Relaxed structures from a DFT study of an adlayer of CHC on Al/Sc-terminated Al3Sc(111)

They can include metastable forms and reference structures, such as a clean host or a free molecule. Learned potentials proposed many of the starting structures, and made any amorphous part.

A slab (Al48C18H9Sc16), relaxed in rev-vdW-DF2 with the first 32 atoms held:
91
Lattice="11.5808 0 0 -5.7904 10.0292 0 0 0 25" pbc="T T F"
Sc 0 0 6
Al 2.895 0 6
Sc 5.79 0 6
Al 8.686 0 6
Al -1.448 2.507 6
Al 1.448 2.507 6
Al 4.343 2.507 6
Al 7.238 2.507 6
Sc -2.895 5.015 6
Al 0 5.015 6
Sc 2.895 5.015 6
Al 5.79 5.015 6
Al -4.343 7.522 6
Al -1.448 7.522 6
Al 1.448 7.522 6
Al 4.343 7.522 6
Al 1.448 0.836 8.364
Al 4.343 0.836 8.364
Al 7.238 0.836 8.364
Al 10.133 0.836 8.364
Sc 0 3.343 8.364
Al 2.895 3.343 8.364
Sc 5.79 3.343 8.364
Al 8.686 3.343 8.364
Al -1.448 5.85 8.364
Al 1.448 5.85 8.364
Al 4.343 5.85 8.364
Al 7.238 5.85 8.364
Sc -2.895 8.358 8.364
Al 0 8.358 8.364
Sc 2.895 8.358 8.364
Al 5.79 8.358 8.364
Al 7.253 4.21 10.627
Al 2.944 6.672 10.644
Al 1.402 9.283 10.639
Al -0.053 1.663 10.742
Al 5.711 1.654 10.703
Al -1.427 4.18 10.748
Al 4.261 4.167 10.744
Al -4.414 9.157 10.656
Al -1.367 9.204 10.652
Sc 2.791 1.652 10.817
Al 1.413 4.172 10.811
Al -2.867 6.614 10.755
Sc 0.092 6.665 10.846
Al 4.348 9.215 10.785
Sc 8.633 1.714 10.973
Sc 5.78 6.62 10.977
Al 1.777 8.043 12.844
Al -2.73 9.726 12.755
Al 6.659 2.807 12.86
Al -1.187 2.524 13.123
Al -1.434 7.479 13.068
Al -4.058 7.56 13.052
Al 4.333 7.886 13.091
Al 4.096 2.69 13.159
Al -0.008 4.793 13.186
Sc 0.333 0.103 13.267
Sc 5.794 0.144 13.308
C 8.486 2.322 13.347
Sc 8.551 4.689 13.259
Sc 2.72 5.424 13.251
C 0.386 6.695 13.296
C 2.495 1.453 13.4
C 5.836 6.624 13.513
C 3.794 0.931 14.138
C 0.184 7.994 14.077
C 7.614 1.419 14.188
C 5.976 7.993 14.225
Al 1.433 2.761 14.524
Al 5.679 4.904 14.478
C -2.665 6.53 14.519
C 2.924 7.142 14.494
C 3.924 4.046 14.646
Al 8.952 0.001 14.655
C -0.229 1.769 14.782
H 3.736 0.846 15.242
H 7.309 1.876 15.16
H 0.337 7.952 15.172
C -2.466 7.465 15.323
H 5.962 8.008 15.33
C 10.604 0.826 15.412
C 2.819 3.875 15.438
C 2.968 8.16 15.374
C 7.185 4.487 15.651
H -2.321 8.245 16.05
C 8.253 4.064 16.091
H 10.894 0.489 16.43
H 2.73 4.403 16.404
H 9.17 3.697 16.516
H 2.955 7.918 16.457

A slab (Al48C18H9Sc16), relaxed in rev-vdW-DF2 with the first 32 atoms held:
91
Lattice="11.5808 0 0 -5.7904 10.0292 0 0 0 25" pbc="T T F"
Sc 0 0 6
Al 2.895 0 6
Sc 5.79 0 6
Al 8.686 0 6
Al -1.448 2.507 6
Al 1.448 2.507 6
Al 4.343 2.507 6
Al 7.238 2.507 6
Sc -2.895 5.015 6
Al 0 5.015 6
Sc 2.895 5.015 6
Al 5.79 5.015 6
Al -4.343 7.522 6
Al -1.448 7.522 6
Al 1.448 7.522 6
Al 4.343 7.522 6
Al 1.448 0.836 8.364
Al 4.343 0.836 8.364
Al 7.238 0.836 8.364
Al 10.133 0.836 8.364
Sc 0 3.343 8.364
Al 2.895 3.343 8.364
Sc 5.79 3.343 8.364
Al 8.686 3.343 8.364
Al -1.448 5.85 8.364
Al 1.448 5.85 8.364
Al 4.343 5.85 8.364
Al 7.238 5.85 8.364
Sc -2.895 8.358 8.364
Al 0 8.358 8.364
Sc 2.895 8.358 8.364
Al 5.79 8.358 8.364
Al 1.493 4.181 10.639
Al 7.307 4.261 10.629
Al 2.889 6.734 10.629
Al -0.034 1.652 10.701
Al 5.727 1.67 10.749
Al -1.418 4.179 10.719
Al 4.271 4.173 10.7
Al -4.356 9.102 10.684
Al -1.331 9.196 10.721
Al 4.379 9.257 10.696
Al -2.846 6.62 10.791
Al 1.466 9.231 10.82
Sc 2.805 1.612 10.858
Sc 0.095 6.662 10.899
Sc 8.633 1.714 10.97
Sc 5.707 6.65 10.96
Al 6.725 2.947 12.859
Al 0.127 4.577 12.941
Al 3.941 7.981 12.948
Al -2.702 9.617 12.905
Al -1.132 2.431 13.077
Al 4.128 2.716 13.083
Sc 2.758 5.356 13.073
Al -1.445 7.364 13.131
Al -4.201 7.489 13.089
Sc 0.278 0.021 13.162
C 2.529 1.449 13.3
Sc 5.844 0.287 13.421
C 8.539 2.372 13.392
Sc -2.732 4.785 13.364
C 5.508 6.681 13.353
C 0.452 6.448 13.478
Al 8.917 0.248 14.03
C 3.791 1.004 14.111
C 5.677 7.99 14.103
C 7.539 1.643 14.261
C -0.776 5.884 14.257
Al 5.65 4.992 14.364
Al 1.418 2.656 14.469
Al 1.687 7.65 14.532
C 3.9 4.089 14.582
C -0.226 1.618 14.769
H 3.68 1.002 15.21
H 5.578 7.969 15.205
C 10.48 0.704 15.256
H 7.422 2 15.305
C 2.806 3.819 15.36
H -0.668 5.806 15.351
C 0.438 8.919 15.388
C 7.264 4.983 15.495
C 8.388 4.751 15.952
C 2.758 7.08 16.06
C -0.17 9.651 16.164
H 10.59 0.258 16.262
H 2.714 4.29 16.352
H -2.276 4.579 16.487
H 5.091 0.246 16.858
C 3.541 6.879 16.98
H 4.212 6.686 17.794

A slab (Al48C18H9Sc16), relaxed in rev-vdW-DF2 with the first 32 atoms held:
91
Lattice="11.5808 0 0 -5.7904 10.0292 0 0 0 25" pbc="T T F"
Sc 0 0 6
Al 2.895 0 6
Sc 5.79 0 6
Al 8.686 0 6
Al -1.448 2.507 6
Al 1.448 2.507 6
Al 4.343 2.507 6
Al 7.238 2.507 6
Sc -2.895 5.015 6
Al 0 5.015 6
Sc 2.895 5.015 6
Al 5.79 5.015 6
Al -4.343 7.522 6
Al -1.448 7.522 6
Al 1.448 7.522 6
Al 4.343 7.522 6
Al 1.448 0.836 8.364
Al 4.343 0.836 8.364
Al 7.238 0.836 8.364
Al 10.133 0.836 8.364
Sc 0 3.343 8.364
Al 2.895 3.343 8.364
Sc 5.79 3.343 8.364
Al 8.686 3.343 8.364
Al -1.448 5.85 8.364
Al 1.448 5.85 8.364
Al 4.343 5.85 8.364
Al 7.238 5.85 8.364
Sc -2.895 8.358 8.364
Al 0 8.358 8.364
Sc 2.895 8.358 8.364
Al 5.79 8.358 8.364
Al 7.311 4.258 10.618
Al -0.024 1.664 10.705
Al 5.731 1.668 10.743
Al -1.388 4.172 10.739
Al 1.509 4.189 10.666
Al 4.272 4.174 10.716
Al 2.891 6.709 10.673
Al -4.355 9.104 10.68
Al -1.336 9.206 10.709
Al 4.399 9.274 10.66
Sc 2.803 1.612 10.843
Al -2.861 6.602 10.762
Al 1.467 9.24 10.834
Sc 5.718 6.641 10.921
Sc 0.087 6.67 10.909
Sc 8.642 1.721 10.96
Al 6.741 2.948 12.838
Al 4.005 8.018 12.876
Al -2.716 9.626 12.883
Al 0.204 4.604 13.002
Al -1.111 2.463 13.066
Al 4.136 2.692 13.06
Al -1.562 7.367 13.055
Al -4.246 7.484 13.068
Sc 0.281 0.037 13.16
C 2.527 1.448 13.315
Sc 2.925 5.418 13.293
C 0.303 6.556 13.314
Sc 5.852 0.323 13.417
C 8.553 2.357 13.366
Sc -2.734 4.774 13.354
C 5.473 6.655 13.356
Al 8.908 0.271 13.95
C 3.792 0.988 14.107
C 5.662 7.978 14.099
C -0.809 5.942 14.204
Al 1.591 7.801 14.152
C 7.545 1.67 14.264
Al 5.733 4.95 14.351
Al 1.459 2.658 14.523
C 4.012 3.977 14.638
C -0.217 1.641 14.767
C 10.479 0.708 15.204
H 3.703 0.993 15.208
H 5.541 7.974 15.199
H 7.466 2.031 15.308
H -0.641 5.97 15.295
C 2.845 6.658 15.288
C 2.934 3.708 15.438
C 0.489 8.879 15.386
C 7.332 5.016 15.493
C 8.467 4.804 15.937
H 10.569 0.238 16.202
C -0.115 9.613 16.163
H 2.874 4.164 16.441
C 3.081 7.079 16.424
H -2.187 4.658 16.46
H 5.152 0.203 16.866
H 3.278 7.428 17.421

A slab (Al48C18H9Sc16), relaxed in rev-vdW-DF2 with the first 32 atoms held:
91
Lattice="11.5808 0 0 -5.7904 10.0292 0 0 0 25" pbc="T T F"
Sc 0 0 6
Al 2.895 0 6
Sc 5.79 0 6
Al 8.686 0 6
Al -1.448 2.507 6
Al 1.448 2.507 6
Al 4.343 2.507 6
Al 7.238 2.507 6
Sc -2.895 5.015 6
Al 0 5.015 6
Sc 2.895 5.015 6
Al 5.79 5.015 6
Al -4.343 7.522 6
Al -1.448 7.522 6
Al 1.448 7.522 6
Al 4.343 7.522 6
Al 1.448 0.836 8.364
Al 4.343 0.836 8.364
Al 7.238 0.836 8.364
Al 10.133 0.836 8.364
Sc 0 3.343 8.364
Al 2.895 3.343 8.364
Sc 5.79 3.343 8.364
Al 8.686 3.343 8.364
Al -1.448 5.85 8.364
Al 1.448 5.85 8.364
Al 4.343 5.85 8.364
Al 7.238 5.85 8.364
Sc -2.895 8.358 8.364
Al 0 8.358 8.364
Sc 2.895 8.358 8.364
Al 5.79 8.358 8.364
Al -2.848 6.662 10.638
Al -4.415 9.249 10.601
Al -1.361 9.194 10.642
Al 1.391 9.269 10.637
Al 7.209 4.138 10.661
Al 1.386 4.183 10.729
Al 4.283 4.196 10.719
Al 2.963 6.716 10.683
Al -0.113 1.696 10.765
Al 5.699 1.729 10.84
Al -1.495 4.145 10.84
Al 4.344 9.208 10.788
Sc 2.766 1.718 10.859
Sc 5.832 6.649 10.876
Sc 0.074 6.655 10.888
Sc 8.578 1.617 11.229
Al -4.055 7.853 12.791
Al -2.552 9.797 12.784
Al 1.815 8.021 12.859
Al 4.246 2.704 13.121
Sc 2.715 5.223 13.135
Sc 8.209 5.255 13.06
Al 4.479 7.706 13.118
Sc 0.38 0.218 13.244
Al 6.888 2.887 13.246
Al -0.033 4.794 13.236
C 0.365 6.721 13.22
Al -1.554 7.369 13.234
C 2.575 1.521 13.359
C 8.337 1.492 13.427
Sc 5.961 0.229 13.491
Al 10.026 2.586 13.513
C 6.178 6.661 13.591
C 3.848 1.013 14.148
C 0.156 7.983 14.061
C 6.142 8.109 14.19
C -1.766 4.321 14.342
C 3.052 8.384 14.404
Al 1.473 2.765 14.516
C 3.024 7.006 14.495
C 4.037 4.088 14.597
C -1.712 5.632 14.617
C 7.406 1.436 14.679
C -0.211 1.756 14.832
Al 5.762 5.045 14.753
Al 8.94 0.169 14.944
H 0.302 7.882 15.157
H 3.789 0.959 15.251
H 6.258 8.187 15.286
C 2.933 3.85 15.378
H 7.565 2.158 15.508
H -1.248 6.109 15.496
H 2.933 6.503 15.483
C 10.669 0.886 15.621
H 2.847 4.332 16.371
C 6.514 5.315 16.515
H 11.085 0.59 16.603
C 7.023 5.495 17.612
H 7.464 5.647 18.577

A slab (Al48C20H10Sc16), relaxed in rev-vdW-DF2 with the first 32 atoms held:
94
Lattice="11.5808 0 0 -5.7904 10.0292 0 0 0 25" pbc="T T F"
Sc 0 0 6
Al 2.895 0 6
Sc 5.79 0 6
Al 8.686 0 6
Al -1.448 2.507 6
Al 1.448 2.507 6
Al 4.343 2.507 6
Al 7.238 2.507 6
Sc -2.895 5.015 6
Al 0 5.015 6
Sc 2.895 5.015 6
Al 5.79 5.015 6
Al -4.343 7.522 6
Al -1.448 7.522 6
Al 1.448 7.522 6
Al 4.343 7.522 6
Al 1.448 0.836 8.364
Al 4.343 0.836 8.364
Al 7.238 0.836 8.364
Al 10.133 0.836 8.364
Sc 0 3.343 8.364
Al 2.895 3.343 8.364
Sc 5.79 3.343 8.364
Al 8.686 3.343 8.364
Al -1.448 5.85 8.364
Al 1.448 5.85 8.364
Al 4.343 5.85 8.364
Al 7.238 5.85 8.364
Sc -2.895 8.358 8.364
Al 0 8.358 8.364
Sc 2.895 8.358 8.364
Al 5.79 8.358 8.364
Al 7.264 4.203 10.625
Al 1.391 9.279 10.632
Al -0.039 1.678 10.737
Al 5.726 1.66 10.711
Al 4.26 4.153 10.73
Al -2.851 6.614 10.73
Al 2.924 6.654 10.651
Al -4.346 9.143 10.693
Al 4.366 9.232 10.713
Al -1.419 4.189 10.757
Al 1.41 4.163 10.758
Sc 0.096 6.654 10.832
Al -1.435 9.183 10.751
Sc 2.785 1.626 10.922
Sc 5.763 6.617 10.876
Sc 8.679 1.724 11.042
Al 1.715 8.029 12.841
Al 6.706 2.837 12.871
Al -4.168 7.497 12.934
Al 4.244 7.824 12.933
Al -1.451 7.359 12.999
Al 4.132 2.829 13.129
Al -2.705 9.693 13.08
Sc 0.197 0.099 13.184
Al -1.073 2.761 13.16
Sc 5.855 0.193 13.317
C 8.567 2.367 13.349
Sc 8.555 4.758 13.307
Sc 2.57 5.393 13.275
C 2.582 1.525 13.422
C 0.359 6.661 13.36
C 5.738 6.625 13.47
C 0.142 8.042 14.036
C 3.929 1.108 14.136
C 5.847 8.008 14.1
C 7.687 1.47 14.175
Al -0.143 5.003 14.329
C -2.823 6.859 14.422
C -2.824 8.239 14.363
Al 5.636 4.954 14.487
C 2.894 7.159 14.473
Al 1.483 2.697 14.621
Al 3.142 9.979 14.582
C 3.883 4.135 14.685
C -0.208 1.742 14.76
H 0.166 8.054 15.143
H 3.926 1.099 15.245
H 7.396 1.897 15.165
H 5.847 8.082 15.203
C 10.634 0.75 15.302
H -2.874 6.36 15.404
C 2.866 8.152 15.374
C 2.813 3.897 15.494
C 7.15 4.509 15.626
C 8.202 4.097 16.115
H 10.875 0.352 16.309
C -0.243 5.271 16.255
H 2.722 7.902 16.443
H 2.698 4.388 16.474
H 9.115 3.791 16.595
C -0.275 5.435 17.467
H -0.305 5.587 18.529

A slab (Al48C20H10Sc16), relaxed in rev-vdW-DF2 with the first 32 atoms held:
94
Lattice="11.5808 0 0 -5.7904 10.0292 0 0 0 25" pbc="T T F"
Sc 0 0 6
Al 2.895 0 6
Sc 5.79 0 6
Al 8.686 0 6
Al -1.448 2.507 6
Al 1.448 2.507 6
Al 4.343 2.507 6
Al 7.238 2.507 6
Sc -2.895 5.015 6
Al 0 5.015 6
Sc 2.895 5.015 6
Al 5.79 5.015 6
Al -4.343 7.522 6
Al -1.448 7.522 6
Al 1.448 7.522 6
Al 4.343 7.522 6
Al 1.448 0.836 8.364
Al 4.343 0.836 8.364
Al 7.238 0.836 8.364
Al 10.133 0.836 8.364
Sc 0 3.343 8.364
Al 2.895 3.343 8.364
Sc 5.79 3.343 8.364
Al 8.686 3.343 8.364
Al -1.448 5.85 8.364
Al 1.448 5.85 8.364
Al 4.343 5.85 8.364
Al 7.238 5.85 8.364
Sc -2.895 8.358 8.364
Al 0 8.358 8.364
Sc 2.895 8.358 8.364
Al 5.79 8.358 8.364
Al 7.261 4.215 10.608
Al 1.371 9.307 10.609
Al 5.695 1.645 10.697
Al -0.041 1.685 10.735
Al 4.25 4.148 10.737
Al 1.404 4.151 10.741
Al -2.829 6.605 10.727
Al 2.937 6.674 10.707
Al -4.341 9.118 10.674
Al -1.412 4.191 10.761
Sc 0.106 6.653 10.811
Al -1.431 9.167 10.751
Al 4.362 9.222 10.767
Sc 2.768 1.604 10.893
Sc 5.766 6.611 10.919
Sc 8.663 1.751 10.964
Al 6.654 2.827 12.815
Al 1.715 8.056 12.793
Al -4.106 7.473 12.934
Al -1.363 7.321 13.029
Al 4.047 2.756 13.115
Al 4.217 7.721 13.089
Al -2.661 9.633 13.079
Sc 0.305 0.07 13.15
Al -1.083 2.766 13.172
C 8.529 2.287 13.273
Sc 8.526 4.747 13.295
Sc 2.472 5.316 13.253
Sc 5.855 0.176 13.357
C 2.504 1.419 13.448
C 0.437 6.61 13.4
C 5.815 6.576 13.416
Al 8.941 0.235 13.634
C 3.897 1.066 14.141
C 0.237 7.996 14.093
C 5.906 7.962 14.095
C 7.545 1.538 14.168
Al 5.572 4.909 14.422
Al -0.185 4.972 14.375
C -2.776 6.804 14.413
C -2.745 8.183 14.384
C 3.802 4.084 14.612
Al 1.404 2.571 14.676
C 3.178 7.032 14.741
C -0.301 1.612 14.763
C 10.423 0.6 15.032
H 3.909 1.042 15.249
H 7.457 1.869 15.218
H 0.299 8.01 15.197
H 5.947 7.993 15.199
C 2.741 3.838 15.447
H -2.854 6.282 15.382
C 7.074 4.468 15.585
C 2.754 7.154 15.891
H 10.412 0.055 15.993
C 8.14 4.096 16.078
C -0.275 5.241 16.303
H 2.612 4.391 16.392
H 9.053 3.819 16.578
H 2.348 7.237 16.882
C -0.334 5.379 17.518
H -0.394 5.502 18.582

A slab (Al48C20H10Sc16), relaxed in rev-vdW-DF2 with the first 32 atoms held:
94
Lattice="11.5808 0 0 -5.7904 10.0292 0 0 0 25" pbc="T T F"
Sc 0 0 6
Al 2.895 0 6
Sc 5.79 0 6
Al 8.686 0 6
Al -1.448 2.507 6
Al 1.448 2.507 6
Al 4.343 2.507 6
Al 7.238 2.507 6
Sc -2.895 5.015 6
Al 0 5.015 6
Sc 2.895 5.015 6
Al 5.79 5.015 6
Al -4.343 7.522 6
Al -1.448 7.522 6
Al 1.448 7.522 6
Al 4.343 7.522 6
Al 1.448 0.836 8.364
Al 4.343 0.836 8.364
Al 7.238 0.836 8.364
Al 10.133 0.836 8.364
Sc 0 3.343 8.364
Al 2.895 3.343 8.364
Sc 5.79 3.343 8.364
Al 8.686 3.343 8.364
Al -1.448 5.85 8.364
Al 1.448 5.85 8.364
Al 4.343 5.85 8.364
Al 7.238 5.85 8.364
Sc -2.895 8.358 8.364
Al 0 8.358 8.364
Sc 2.895 8.358 8.364
Al 5.79 8.358 8.364
Al 7.271 4.207 10.626
Al 1.417 9.283 10.649
Al 5.714 1.674 10.726
Al 1.405 4.16 10.715
Al 4.254 4.173 10.72
Al -2.847 6.611 10.716
Al 2.931 6.727 10.696
Al -4.351 9.153 10.686
Al -1.411 9.178 10.73
Al 4.36 9.248 10.717
Al -0.049 1.695 10.77
Al -1.42 4.173 10.786
Sc 0.1 6.641 10.817
Sc 2.779 1.628 10.889
Sc 5.772 6.621 10.882
Sc 8.66 1.725 11.062
Al 6.721 2.852 12.871
Al -4.132 7.528 12.901
Al 1.707 7.992 12.859
Al -1.444 7.33 12.969
Al 4.282 7.859 12.972
Al -2.635 9.683 13.039
Al 4.124 2.795 13.094
Al -1.136 2.74 13.242
Sc 2.531 5.298 13.175
Sc 0.381 0.21 13.252
Sc 8.556 4.805 13.319
Sc 5.87 0.209 13.363
C 2.559 1.482 13.425
C 8.536 2.187 13.37
C 0.344 6.64 13.426
C 5.79 6.703 13.507
C 0.12 8.024 14.045
C 3.934 1.102 14.117
C 5.925 8.095 14.096
C 7.474 1.585 14.321
C -2.785 8.249 14.341
Al -0.154 4.978 14.391
Al 5.674 4.992 14.444
C -2.809 6.871 14.398
C 2.966 8.516 14.377
C 2.913 7.145 14.455
C 3.921 4.148 14.6
Al 1.522 2.694 14.651
Al 8.892 0.331 14.78
C -0.198 1.778 14.826
H 3.946 1.069 15.226
H 7.268 2.176 15.234
H 0.101 8.071 15.154
H 5.968 8.185 15.199
H -2.872 6.37 15.377
H 2.786 6.617 15.427
C 2.896 3.882 15.464
C 10.584 0.964 15.567
C 7.162 4.569 15.637
C 8.233 4.201 16.123
C -0.195 5.24 16.32
H 2.817 4.376 16.448
H 10.916 0.664 16.579
H 9.148 3.946 16.632
C -0.191 5.388 17.535
H -0.187 5.527 18.598

A slab (Al48C24H12Sc16), relaxed in rev-vdW-DF2 with the first 32 atoms held:
100
Lattice="11.5808 0 0 -5.7904 10.0292 0 0 0 25" pbc="T T F"
Sc 0 0 6
Al 2.895 0 6
Sc 5.79 0 6
Al 8.686 0 6
Al -1.448 2.507 6
Al 1.448 2.507 6
Al 4.343 2.507 6
Al 7.238 2.507 6
Sc -2.895 5.015 6
Al 0 5.015 6
Sc 2.895 5.015 6
Al 5.79 5.015 6
Al -4.343 7.522 6
Al -1.448 7.522 6
Al 1.448 7.522 6
Al 4.343 7.522 6
Al 1.448 0.836 8.364
Al 4.343 0.836 8.364
Al 7.238 0.836 8.364
Al 10.133 0.836 8.364
Sc 0 3.343 8.364
Al 2.895 3.343 8.364
Sc 5.79 3.343 8.364
Al 8.686 3.343 8.364
Al -1.448 5.85 8.364
Al 1.448 5.85 8.364
Al 4.343 5.85 8.364
Al 7.238 5.85 8.364
Sc -2.895 8.358 8.364
Al 0 8.358 8.364
Sc 2.895 8.358 8.364
Al 5.79 8.358 8.364
Al 1.538 4.266 10.627
Al 7.328 4.266 10.627
Al -1.355 9.282 10.623
Al 4.435 9.281 10.623
Al -0.029 1.659 10.716
Al 5.761 1.66 10.717
Al -1.408 4.151 10.726
Al 4.383 4.15 10.727
Al -2.928 6.676 10.716
Al 2.863 6.676 10.716
Al -4.305 9.167 10.732
Al 1.486 9.166 10.73
Sc 2.844 1.672 10.968
Sc 8.635 1.671 10.965
Sc -0.053 6.688 10.967
Sc 5.737 6.687 10.967
Al 1.229 3.205 12.927
Al 7.023 3.201 12.925
Al -1.675 8.22 12.917
Al 4.114 8.22 12.918
Al -1.306 2.582 13.14
Al 4.487 2.579 13.146
Sc 0.587 0.246 13.21
Sc 6.38 0.244 13.208
Sc -2.318 5.257 13.194
Sc 3.474 5.257 13.196
Al -4.21 7.587 13.158
Al 1.58 7.586 13.158
C -0.37 6.762 13.45
C 5.42 6.762 13.449
C 2.537 1.75 13.454
C 8.331 1.747 13.456
C 2.851 3.103 14.175
C 8.643 3.103 14.176
C -0.063 8.113 14.175
C 5.728 8.111 14.177
Al 3.378 0.238 14.485
Al 9.173 0.238 14.491
Al 6.267 5.25 14.478
Al 0.475 5.251 14.481
C -0.685 1.264 14.916
C 5.103 1.272 14.903
C -3.582 6.331 14.862
C 2.208 6.33 14.864
H 2.762 3.139 15.276
H 8.55 3.14 15.277
H -0.16 8.146 15.275
H 5.633 8.143 15.277
C 0.221 1.332 15.757
C 6.001 1.297 15.755
C -2.722 6.274 15.754
C 3.07 6.275 15.753
C -2.958 9.661 16.248
C -0.019 4.675 16.272
C 5.762 4.662 16.261
C 2.852 9.658 16.258
H 0.997 1.435 16.494
H 6.773 1.357 16.502
H -1.98 6.253 16.533
H 3.812 6.255 16.532
C -3.307 9.225 17.335
C 5.44 4.237 17.361
C -0.32 4.268 17.385
C 2.522 9.224 17.352
H 5.151 3.852 18.32
H -3.624 8.832 18.281
H 2.223 8.832 18.304
H -0.59 3.899 18.355

A slab (Al48C24H12Sc16), relaxed in rev-vdW-DF2 with the first 32 atoms held:
100
Lattice="11.5808 0 0 -5.7904 10.0292 0 0 0 25" pbc="T T F"
Sc 0 0 6
Al 2.895 0 6
Sc 5.79 0 6
Al 8.686 0 6
Al -1.448 2.507 6
Al 1.448 2.507 6
Al 4.343 2.507 6
Al 7.238 2.507 6
Sc -2.895 5.015 6
Al 0 5.015 6
Sc 2.895 5.015 6
Al 5.79 5.015 6
Al -4.343 7.522 6
Al -1.448 7.522 6
Al 1.448 7.522 6
Al 4.343 7.522 6
Al 1.448 0.836 8.364
Al 4.343 0.836 8.364
Al 7.238 0.836 8.364
Al 10.133 0.836 8.364
Sc 0 3.343 8.364
Al 2.895 3.343 8.364
Sc 5.79 3.343 8.364
Al 8.686 3.343 8.364
Al -1.448 5.85 8.364
Al 1.448 5.85 8.364
Al 4.343 5.85 8.364
Al 7.238 5.85 8.364
Sc -2.895 8.358 8.364
Al 0 8.358 8.364
Sc 2.895 8.358 8.364
Al 5.79 8.358 8.364
Al 1.529 4.266 10.631
Al 7.32 4.251 10.646
Al -1.359 9.278 10.622
Al 4.434 9.284 10.618
Al 5.773 1.647 10.701
Al -0.024 1.658 10.736
Al -1.406 4.147 10.726
Al 4.374 4.162 10.707
Al -2.932 6.668 10.71
Al 2.854 6.683 10.714
Al -4.308 9.164 10.728
Al 1.478 9.175 10.756
Sc 2.843 1.667 10.932
Sc 8.642 1.668 10.986
Sc -0.059 6.688 10.975
Sc 5.734 6.686 10.954
Al 1.282 3.189 12.939
Al -1.692 8.235 12.92
Al 4.117 8.222 12.906
Al 4.485 2.644 13.012
Al 7.023 3.187 12.963
Al -4.215 7.565 13.141
Sc 0.632 0.225 13.226
Al -1.274 2.571 13.162
Sc -2.33 5.238 13.19
Sc 3.471 5.282 13.189
Al 1.57 7.614 13.167
Sc 6.355 0.272 13.272
C -0.379 6.763 13.437
C 5.413 6.761 13.444
C 8.335 1.742 13.488
C 2.625 1.751 13.469
C 2.918 3.122 14.169
C 8.664 3.103 14.183
C -0.091 8.102 14.183
C 5.734 8.107 14.168
Al 9.198 0.214 14.48
Al 0.47 5.243 14.456
Al 6.262 5.262 14.488
Al 3.403 0.258 14.58
C -0.644 1.335 14.845
C -3.582 6.326 14.857
C 2.193 6.335 14.862
C 5.112 1.022 15.212
H 2.864 3.167 15.272
H 8.599 3.154 15.286
H -0.185 8.118 15.283
H 5.642 8.14 15.268
C -2.696 6.27 15.723
C 3.058 6.285 15.749
C 6.163 1.32 15.781
C 0.114 1.363 15.824
C -3.185 9.578 16.203
H 7.025 1.644 16.334
C -0.016 4.676 16.253
C 5.763 4.692 16.276
C 2.962 9.647 16.271
H -1.939 6.257 16.488
H 3.801 6.268 16.528
H 0.776 1.409 16.669
C -3.654 9.087 17.219
C -0.315 4.291 17.375
C 5.459 4.271 17.383
C 2.665 9.236 17.384
H -4.079 8.638 18.096
H 5.185 3.883 18.345
H -0.584 3.945 18.354
H 2.389 8.871 18.353

A slab (Al48C24H12Sc16), relaxed in rev-vdW-DF2 with the first 32 atoms held:
100
Lattice="11.5808 0 0 -5.7904 10.0292 0 0 0 25" pbc="T T F"
Sc 0 0 6
Al 2.895 0 6
Sc 5.79 0 6
Al 8.686 0 6
Al -1.448 2.507 6
Al 1.448 2.507 6
Al 4.343 2.507 6
Al 7.238 2.507 6
Sc -2.895 5.015 6
Al 0 5.015 6
Sc 2.895 5.015 6
Al 5.79 5.015 6
Al -4.343 7.522 6
Al -1.448 7.522 6
Al 1.448 7.522 6
Al 4.343 7.522 6
Al 1.448 0.836 8.364
Al 4.343 0.836 8.364
Al 7.238 0.836 8.364
Al 10.133 0.836 8.364
Sc 0 3.343 8.364
Al 2.895 3.343 8.364
Sc 5.79 3.343 8.364
Al 8.686 3.343 8.364
Al -1.448 5.85 8.364
Al 1.448 5.85 8.364
Al 4.343 5.85 8.364
Al 7.238 5.85 8.364
Sc -2.895 8.358 8.364
Al 0 8.358 8.364
Sc 2.895 8.358 8.364
Al 5.79 8.358 8.364
Al 1.53 4.251 10.646
Al 7.32 4.266 10.632
Al -1.356 9.284 10.617
Al 4.431 9.278 10.622
Al -0.016 1.647 10.702
Al 5.768 1.658 10.737
Al 4.385 4.147 10.725
Al -1.416 4.162 10.706
Al -2.937 6.683 10.714
Al 2.858 6.668 10.71
Al 1.483 9.164 10.729
Al -4.312 9.175 10.756
Sc 8.634 1.667 10.931
Sc 2.853 1.669 10.986
Sc -0.056 6.687 10.953
Sc 5.731 6.689 10.976
Al 7.075 3.191 12.941
Al -1.673 8.222 12.905
Al 4.098 8.236 12.92
Al -1.303 2.644 13.011
Al 1.234 3.187 12.964
Al 1.576 7.566 13.141
Sc 6.429 0.227 13.229
Al 4.518 2.572 13.161
Sc 3.46 5.238 13.189
Sc -2.319 5.282 13.188
Al -4.22 7.613 13.168
Sc 0.567 0.272 13.274
C -0.377 6.762 13.442
C 5.411 6.763 13.437
C 2.547 1.742 13.489
C 8.418 1.752 13.471
C 2.876 3.104 14.182
C 8.713 3.123 14.169
C -0.056 8.107 14.167
C 5.699 8.102 14.183
Al 3.411 0.214 14.48
Al 6.26 5.244 14.456
Al 0.473 5.263 14.487
Al 9.196 0.26 14.583
C 5.149 1.335 14.846
C -3.596 6.34 14.858
C 2.209 6.327 14.856
C 10.905 1.021 15.217
H 2.812 3.155 15.285
H 8.659 3.168 15.272
H -0.15 8.14 15.268
H 5.605 8.118 15.283
C -2.733 6.279 15.746
C 3.095 6.269 15.722
C 0.377 1.32 15.783
C 5.905 1.373 15.826
C 2.598 9.579 16.2
H 1.24 1.646 16.333
C -0.024 4.693 16.276
C 5.78 4.683 16.258
C -2.825 9.645 16.271
H -1.993 6.25 16.527
H 3.851 6.251 16.488
H 6.565 1.428 16.671
C 2.117 9.085 17.21
C -0.323 4.274 17.385
C 5.489 4.307 17.384
C -3.121 9.232 17.383
H 1.68 8.636 18.08
H -0.592 3.888 18.349
H 5.228 3.97 18.368
H -3.398 8.865 18.351
